Relaxed structures from a DFT study of Te on As's site at the Ga core of the 90° Shockley partial in GaAs (F-43m)

They can include metastable forms and reference structures, such as a clean host or a free molecule. Learned potentials proposed many of the starting structures, and made any amorphous part.

The defect in the dipole's cell (As287Ga288Te, charge +2, net moment 1 μB), relaxed in r2SCAN:
576
Lattice="19.6274 -19.6999 0.0151 21.968 19.6999 -0.0305 0 0 16.0337" pbc="T T T"
Ga 22.714 -15.984 0.012
As 15.678 -13.53 0.011
As 22.62 -13.532 0.007
Ga 17.999 -12.707 0.011
As 10.985 -10.265 0.03
As 17.969 -10.248 0.008
Ga 20.289 -9.432 0.006
As 20.326 -6.974 0.006
As 27.201 -6.991 -0.001
Ga 22.644 -6.152 0.002
Ga 29.504 -6.203 0.018
Ga 8.581 -6.132 0.027
Ga 15.711 -6.143 0.003
As 8.506 -3.665 0.05
As 15.85 -3.686 0.011
As 22.767 -3.692 0.001
As 29.561 -3.746 0.012
Ga 3.768 -2.865 0.034
Ga 18.208 -2.866 0.007
Ga 25.086 -2.864 -0.007
As 18.536 -0.422 0.005
Ga 1.09 0.424 0.02
As 35.443 2.825 0.004
As 21.146 2.873 -0.004
As 14.359 3.004 -0.008
Ga 23.478 3.708 -0.006
Ga 37.753 3.712 -0.012
Ga 16.647 3.755 -0.003
As 30.601 6.1 0.032
As 16.71 6.187 0.005
As 23.583 6.162 -0.002
Ga 32.939 6.945 0.002
Ga 19.005 6.992 -0.002
Ga 25.912 6.971 0.002
As 12.133 9.413 -0.012
As 19.02 9.437 0.003
As 25.944 9.433 -0.001
Ga 14.429 10.206 0.026
Ga 28.269 10.247 0.013
Ga 21.316 10.262 -0.005
As 21.273 12.717 -0.009
As 28.239 12.716 0.002
Ga 16.685 13.463 -0.009
Ga 23.573 13.539 -0.009
As 23.445 15.995 -0.016
Ga 18.841 16.799 -0.02
As 3.434 -0.413 0.077
Ga 7.906 0.437 0.073
Ga 30.586 3.614 0.085
As 14.401 12.643 0.068
Ga 31.87 -3.018 0.215
Ga 13.907 0.623 0.254
As 32.429 -0.628 0.724
Ga 11.645 0.624 1.314
As 34.721 -0.619 1.74
Ga 12.176 -6.055 1.947
As 12.236 -3.568 1.857
As 28.791 -0.478 1.948
Ga 24.332 0.427 1.931
As 10.97 2.936 1.896
Ga 8.702 7.015 1.945
As 16.979 -16.814 2.011
Ga 19.281 -15.979 2.015
As 19.168 -13.529 2.012
As 26.043 -13.5 1.99
Ga 14.47 -12.746 2.016
Ga 21.472 -12.708 2.009
As 14.467 -10.262 2.011
As 21.439 -10.256 2.006
As 28.306 -10.257 1.989
Ga 30.615 -9.507 2.001
Ga 9.814 -9.399 2.031
Ga 16.803 -9.434 2.015
Ga 23.741 -9.432 2.005
As 30.604 -7.082 2.008
As 16.843 -6.965 2.021
As 23.77 -6.981 2.004
As 9.827 -6.903 2.018
Ga 19.182 -6.153 2.012
Ga 26.075 -6.175 2
As 5.012 -3.671 2.028
As 19.315 -3.692 2.021
As 26.168 -3.719 1.997
Ga 35.1 -3.038 2.007
Ga 21.652 -2.858 2.003
Ga 28.471 -2.935 2.012
Ga 14.684 -2.811 1.982
As 21.976 -0.41 1.983
Ga 17.498 0.427 2.028
Ga 39.265 0.435 1.971
As 4.236 2.88 1.998
As 17.718 2.877 2.003
As 24.639 2.873 1.987
Ga 34.153 3.57 2.009
Ga 20.026 3.703 2.002
Ga 27.012 3.667 1.997
Ga 6.488 3.766 1.962
Ga 13.216 3.826 1.972
As 27.088 6.137 2
As 34.102 6.07 1.997
As 13.27 6.241 2.002
As 20.129 6.156 2.002
Ga 29.435 6.937 2.041
Ga 15.577 6.986 2.01
Ga 22.437 6.987 2.002
As 15.579 9.42 2.026
As 22.469 9.445 2.001
As 29.461 9.426 2.016
Ga 17.869 10.239 2.008
Ga 24.783 10.267 2.002
As 17.827 12.686 2.007
As 24.754 12.73 1.996
Ga 20.11 13.522 1.997
Ga 27.067 13.566 2.007
As 19.991 15.976 1.986
Ga 22.266 16.817 1.986
As 21.954 19.274 1.986
Ga 32.888 -6.304 2.115
Ga 7.33 -2.797 2.084
As 15.195 -0.398 2.065
Ga 4.63 0.436 2.061
As 31.708 2.769 2.138
As 32.85 -3.874 2.24
As 7.021 -0.342 2.198
Ga 31.033 0.394 2.454
As 11.751 -0.36 3.656
Ga 11.177 -2.754 3.917
As 38.07 -0.43 3.913
Ga 27.647 0.403 3.902
Ga 35.686 0.414 3.877
Ga 9.863 3.815 3.927
As 9.846 6.24 3.943
As 20.436 -16.819 4.016
Ga 22.725 -15.984 4.017
As 15.675 -13.542 4.015
As 22.615 -13.538 4.013
Ga 17.997 -12.716 4.014
Ga 24.905 -12.715 4.007
As 10.981 -10.264 4.027
As 17.972 -10.258 4.013
As 24.864 -10.272 4.008
Ga 27.159 -9.477 3.998
Ga 13.303 -9.39 4.006
Ga 20.291 -9.439 4.011
As 20.33 -6.983 4.01
As 27.158 -7.045 4.005
As 13.323 -6.898 3.985
Ga 29.467 -6.336 4.011
Ga 22.644 -6.155 4.007
Ga 15.683 -6.111 4.02
Ga 8.665 -6.015 4.027
As 29.459 -3.921 4.001
As 36.228 -3.77 4.032
As 22.767 -3.7 4.002
As 15.78 -3.643 4.029
As 8.694 -3.504 4.031
Ga 3.772 -2.877 4.018
Ga 25.08 -2.877 3.998
Ga 18.166 -2.848 4.016
As 3.443 -0.422 4.016
As 25.349 -0.424 3.972
Ga 1.119 0.43 3.995
Ga 20.876 0.425 4.017
As 28.15 2.827 4.024
As 14.292 2.883 3.96
As 21.157 2.874 4.002
As 35.414 2.856 3.995
As 7.578 3 3.987
Ga 16.59 3.694 4.003
Ga 23.49 3.704 3.994
Ga 37.75 3.701 3.977
As 16.683 6.144 4.013
As 23.596 6.165 4
Ga 32.939 6.939 4.008
Ga 12.139 7.022 4.004
Ga 18.984 6.964 4.006
Ga 25.926 6.984 4.001
As 12.128 9.446 4.01
As 19.01 9.415 4.007
As 25.967 9.455 4.001
Ga 14.438 10.195 4.038
Ga 21.307 10.25 4.005
Ga 28.296 10.293 4.01
As 21.267 12.706 4
As 28.301 12.781 3.999
Ga 16.684 13.48 4.019
Ga 23.565 13.532 3.996
As 23.446 15.987 3.986
Ga 18.839 16.818 3.98
As 18.521 -0.405 4.068
Ga 14.061 0.419 4.055
Ga 30.57 3.607 4.132
As 30.596 6.094 4.073
As 14.419 12.622 4.079
Ga 31.667 -3.046 4.244
Ga 8.052 0.615 4.262
As 31.152 -0.642 4.772
Ga 10.33 0.617 5.356
As 28.85 -0.626 5.761
As 34.774 -0.482 5.926
Ga 39.241 0.423 5.925
As 10.945 2.937 5.911
As 16.956 -16.822 6.015
Ga 19.266 -15.991 6.018
As 19.158 -13.537 6.021
As 26.043 -13.498 6.023
Ga 14.507 -12.703 6.018
Ga 21.465 -12.718 6.019
As 21.43 -10.264 6.018
As 28.308 -10.257 6.002
As 14.485 -10.234 6.004
Ga 30.609 -9.482 6.03
Ga 9.815 -9.404 6.029
Ga 16.818 -9.425 6.014
Ga 23.732 -9.443 6.011
As 30.602 -7.054 6.039
As 16.857 -6.964 6.007
As 23.756 -6.995 6.013
As 9.827 -6.907 6.027
Ga 19.192 -6.152 6.011
Ga 26.061 -6.205 6.011
Ga 12.173 -6.057 6.008
As 26.128 -3.759 6.011
As 4.991 -3.698 6.012
As 19.326 -3.696 6.003
As 12.229 -3.565 6.005
Ga 28.426 -3.03 5.986
Ga 21.661 -2.863 6.006
Ga 35.073 -2.946 6.018
Ga 7.299 -2.82 5.995
As 21.988 -0.416 6.013
Ga 4.474 0.436 6.041
Ga 24.308 0.439 5.995
As 4.232 2.889 6.008
As 17.702 2.87 6.011
As 24.622 2.883 6.007
Ga 13.24 3.728 5.972
Ga 20.021 3.692 6.004
Ga 26.978 3.696 6
Ga 34.233 3.686 6.036
Ga 6.497 3.768 6.016
As 20.125 6.15 6.009
As 34.155 6.149 6.009
As 13.258 6.171 5.992
As 27.077 6.157 6.013
Ga 8.708 7.008 5.965
Ga 15.558 6.964 6.018
Ga 22.436 6.976 6.004
Ga 29.42 6.965 6.048
As 15.574 9.403 6.039
As 22.468 9.435 6.006
As 29.455 9.445 6.021
Ga 17.868 10.221 6.012
Ga 24.781 10.254 6.004
As 17.835 12.666 6.01
As 24.746 12.715 5.998
Ga 20.111 13.529 6.001
Ga 27.058 13.544 5.991
As 19.994 15.986 5.987
Ga 22.271 16.827 5.984
As 21.968 19.286 5.961
Ga 32.897 -6.292 6.093
Ga 14.648 -2.782 6.054
As 6.769 -0.403 6.094
Ga 17.341 0.428 6.067
As 32.863 -3.859 6.173
As 14.941 -0.333 6.193
As 31.908 2.821 6.151
Ga 32.549 0.44 6.46
As 10.183 -0.383 7.669
Ga 10.821 -2.766 7.906
As 25.507 -0.422 7.936
Ga 27.9 0.415 7.896
Ga 35.927 0.39 7.88
Ga 9.876 3.786 7.931
As 20.427 -16.82 8.023
Ga 22.715 -15.985 8.023
As 15.678 -13.53 8.026
As 22.62 -13.532 8.022
Ga 17.999 -12.707 8.027
Ga 24.903 -12.677 8.017
As 10.985 -10.265 8.03
As 17.969 -10.248 8.024
As 24.878 -10.236 8.017
Ga 13.317 -9.423 8.014
Ga 20.289 -9.432 8.022
Ga 27.182 -9.437 8.006
As 20.326 -6.974 8.021
As 27.201 -6.991 8.017
As 13.358 -6.946 7.987
Ga 22.644 -6.152 8.018
Ga 29.504 -6.202 8.036
Ga 8.582 -6.133 8.025
Ga 15.711 -6.144 8.016
As 36.223 -3.795 8.005
As 8.505 -3.667 8.007
As 15.855 -3.686 7.998
As 22.767 -3.692 8.016
As 29.561 -3.745 8.03
Ga 3.777 -2.864 8.011
Ga 18.212 -2.866 8.011
Ga 25.086 -2.864 8.009
As 18.542 -0.422 8.013
As 38.224 -0.436 7.963
Ga 1.098 0.425 8.026
Ga 20.864 0.427 7.998
As 35.444 2.825 8.019
As 7.628 2.901 7.999
As 21.147 2.874 8.011
As 28.186 2.854 7.982
As 14.363 3.008 8.008
Ga 23.478 3.708 8.009
Ga 37.753 3.712 8.003
Ga 16.651 3.757 8.014
As 30.601 6.1 8.046
As 9.841 6.214 7.964
As 16.712 6.19 8.022
As 23.583 6.163 8.014
Ga 32.939 6.945 8.013
Ga 12.141 6.987 7.994
Ga 19.007 6.993 8.014
Ga 25.912 6.971 8.018
As 12.133 9.414 8.004
As 19.022 9.439 8.019
As 25.944 9.434 8.014
Ga 14.43 10.207 8.043
Ga 28.269 10.247 8.025
Ga 21.318 10.264 8.01
As 21.275 12.719 8.007
As 28.239 12.717 8.003
Ga 16.685 13.464 8.007
Ga 23.575 13.541 8.001
As 23.451 15.997 7.989
Ga 18.841 16.799 7.995
As 3.449 -0.411 8.078
Ga 7.895 0.439 8.075
Ga 30.586 3.614 8.101
As 14.402 12.644 8.085
Ga 31.87 -3.018 8.233
Ga 13.912 0.627 8.265
As 32.429 -0.628 8.742
Ga 11.654 0.632 9.311
As 12.293 -3.581 9.828
As 34.722 -0.619 9.757
Ga 7.223 -2.737 9.917
Ga 24.332 0.426 9.947
As 10.975 2.94 9.914
As 16.979 -16.814 10.026
Ga 19.281 -15.98 10.03
As 19.168 -13.529 10.028
As 26.044 -13.503 10.007
Ga 14.471 -12.748 10.032
Ga 21.472 -12.709 10.025
As 14.468 -10.264 10.025
As 21.438 -10.256 10.023
As 28.305 -10.257 10.007
Ga 30.614 -9.508 10.019
Ga 9.821 -9.425 10.037
Ga 16.804 -9.434 10.031
Ga 23.74 -9.432 10.023
As 30.604 -7.082 10.025
As 16.846 -6.965 10.034
As 23.769 -6.981 10.021
As 9.844 -6.927 10.006
Ga 19.184 -6.152 10.027
Ga 26.074 -6.175 10.018
Ga 12.199 -6.068 9.967
As 4.968 -3.684 10.032
As 19.314 -3.691 10.031
As 26.166 -3.719 10.014
Ga 35.101 -3.038 10.025
Ga 21.651 -2.858 10.018
Ga 28.469 -2.935 10.03
Ga 14.736 -2.807 9.98
As 28.79 -0.478 9.965
As 21.976 -0.41 9.998
Ga 17.514 0.426 10.039
Ga 39.268 0.435 9.984
As 4.228 2.886 10.014
As 17.724 2.878 10.019
As 24.639 2.872 10.003
Ga 34.153 3.569 10.024
Ga 20.029 3.704 10.018
Ga 27.011 3.665 10.013
Ga 6.484 3.761 9.981
Ga 13.219 3.831 9.986
As 27.087 6.134 10.016
As 34.101 6.07 10.011
As 13.272 6.245 10.019
As 20.13 6.157 10.019
Ga 8.701 7.014 9.964
Ga 15.579 6.989 10.027
Ga 22.438 6.986 10.018
As 15.581 9.422 10.042
As 22.468 9.444 10.017
As 29.46 9.421 10.029
Ga 17.871 10.242 10.024
Ga 24.782 10.264 10.016
As 17.829 12.688 10.023
As 24.751 12.727 10.011
Ga 20.112 13.524 10.012
Ga 27.066 13.551 10.002
As 19.996 15.978 10
Ga 22.272 16.819 9.995
As 21.96 19.276 9.995
Ga 32.888 -6.304 10.132
As 15.218 -0.39 10.071
Ga 4.614 0.446 10.073
Ga 29.435 6.931 10.056
As 7.004 -0.31 10.208
As 31.708 2.769 10.154
As 32.851 -3.874 10.257
Ga 31.033 0.394 10.471
As 11.807 -0.297 11.661
Ga 11.498 -2.684 11.928
As 38.074 -0.429 11.928
Ga 27.646 0.403 11.919
Ga 35.688 0.414 11.893
Ga 9.854 3.805 11.944
As 20.432 -16.819 12.034
Ga 22.718 -15.982 12.036
As 15.675 -13.542 12.031
As 22.614 -13.536 12.03
Ga 17.997 -12.716 12.031
Ga 24.905 -12.717 12.024
As 10.984 -10.271 12.044
As 17.972 -10.258 12.03
As 24.864 -10.273 12.025
Ga 27.159 -9.477 12.015
Ga 13.308 -9.401 12.023
Ga 20.291 -9.439 12.028
As 20.329 -6.982 12.027
As 27.157 -7.046 12.022
As 13.337 -6.907 12.002
Ga 29.466 -6.336 12.028
Ga 8.664 -6.224 12.044
Ga 22.643 -6.154 12.024
Ga 15.696 -6.11 12.037
As 29.458 -3.921 12.018
As 36.231 -3.769 12.048
As 22.763 -3.698 12.02
As 15.794 -3.642 12.046
Ga 3.756 -2.861 12.035
Ga 25.077 -2.877 12.015
Ga 18.178 -2.847 12.033
As 3.437 -0.411 12.035
As 25.347 -0.423 11.989
Ga 1.112 0.429 12.011
Ga 20.879 0.425 12.034
As 28.149 2.826 12.041
As 14.304 2.899 11.976
As 21.158 2.873 12.019
As 35.415 2.856 12.012
As 7.571 2.987 12.004
Ga 16.601 3.702 12.019
Ga 23.49 3.701 12.011
Ga 37.751 3.7 11.994
As 9.845 6.233 11.96
As 16.688 6.15 12.029
As 23.593 6.161 12.017
Ga 32.94 6.933 12.025
Ga 12.137 7.019 12.021
Ga 18.988 6.968 12.023
Ga 25.923 6.975 12.018
As 12.127 9.444 12.027
As 19.012 9.418 12.024
As 25.957 9.444 12.018
Ga 21.308 10.251 12.022
Ga 28.287 10.262 12.027
As 21.268 12.707 12.017
As 28.268 12.752 12.016
Ga 16.685 13.481 12.035
Ga 23.566 13.531 12.013
As 23.44 15.987 12.003
Ga 18.843 16.819 11.996
Te 8.716 -3.48 12.059
As 18.527 -0.404 12.085
Ga 14.109 0.442 12.067
Ga 30.569 3.605 12.149
As 30.596 6.092 12.089
Ga 14.437 10.194 12.055
As 14.42 12.622 12.095
Ga 31.666 -3.046 12.26
Ga 8.075 0.6 12.299
As 31.152 -0.642 12.788
Ga 10.316 0.603 13.353
As 28.85 -0.625 13.778
As 34.776 -0.482 13.942
Ga 39.24 0.423 13.943
As 10.942 2.925 13.924
As 16.955 -16.823 14.033
Ga 19.265 -15.991 14.037
As 19.157 -13.537 14.039
As 26.043 -13.503 14.04
Ga 14.508 -12.705 14.036
Ga 21.464 -12.718 14.037
As 21.43 -10.264 14.035
As 28.308 -10.26 14.019
As 14.486 -10.236 14.025
Ga 30.609 -9.484 14.047
Ga 16.818 -9.424 14.032
Ga 23.732 -9.443 14.027
As 16.859 -6.963 14.028
As 23.755 -6.994 14.03
Ga 19.193 -6.15 14.03
Ga 26.06 -6.205 14.028
Ga 12.195 -6.069 14.021
As 26.127 -3.759 14.028
As 4.934 -3.716 14.045
As 19.323 -3.695 14.028
Ga 28.425 -3.03 14.003
Ga 21.659 -2.863 14.027
Ga 35.074 -2.946 14.034
As 21.985 -0.416 14.034
Ga 24.306 0.438 14.014
As 4.224 2.893 14.029
As 17.705 2.872 14.028
As 24.621 2.882 14.025
Ga 13.235 3.723 13.989
Ga 20.023 3.692 14.021
Ga 26.978 3.694 14.018
Ga 6.493 3.761 14.032
As 20.125 6.149 14.026
As 34.155 6.149 14.029
As 13.256 6.167 14.009
As 27.076 6.155 14.031
Ga 8.707 7.005 13.98
Ga 15.557 6.962 14.035
Ga 22.436 6.974 14.022
As 22.465 9.433 14.024
As 29.454 9.439 14.042
Ga 17.867 10.221 14.029
Ga 24.778 10.249 14.024
As 17.835 12.666 14.027
As 24.741 12.71 14.017
Ga 20.111 13.528 14.019
Ga 27.054 13.527 14.03
As 19.995 15.986 14.006
Ga 22.272 16.828 14.007
As 21.967 19.287 13.981
Ga 9.822 -9.429 14.057
As 30.602 -7.055 14.055
As 9.844 -6.932 14.074
Ga 32.897 -6.293 14.109
As 12.277 -3.573 14.063
Ga 14.69 -2.779 14.088
As 6.738 -0.359 14.13
Ga 4.444 0.44 14.077
Ga 17.349 0.43 14.087
Ga 34.234 3.686 14.054
Ga 29.419 6.959 14.067
As 15.573 9.402 14.056
As 32.864 -3.859 14.19
Ga 7.167 -2.76 14.215
As 14.953 -0.328 14.212
As 31.908 2.821 14.168
Ga 32.549 0.44 14.476
As 10.198 -0.38 15.669
Ga 10.82 -2.762 15.942
Ga 27.9 0.415 15.913
Ga 35.927 0.39 15.898
Ga 9.877 3.783 15.943
As 20.426 -16.82 16.043
Ga 24.903 -12.677 16.032
As 24.878 -10.236 16.032
Ga 13.316 -9.422 16.034
Ga 27.182 -9.437 16.022
As 13.358 -6.945 16.014
As 36.222 -3.796 16.021
As 25.507 -0.422 15.954
As 38.223 -0.437 15.982
Ga 20.86 0.427 16.02
As 7.629 2.9 16.018
As 28.186 2.854 16
As 9.842 6.211 15.979
Ga 12.14 6.985 16.011
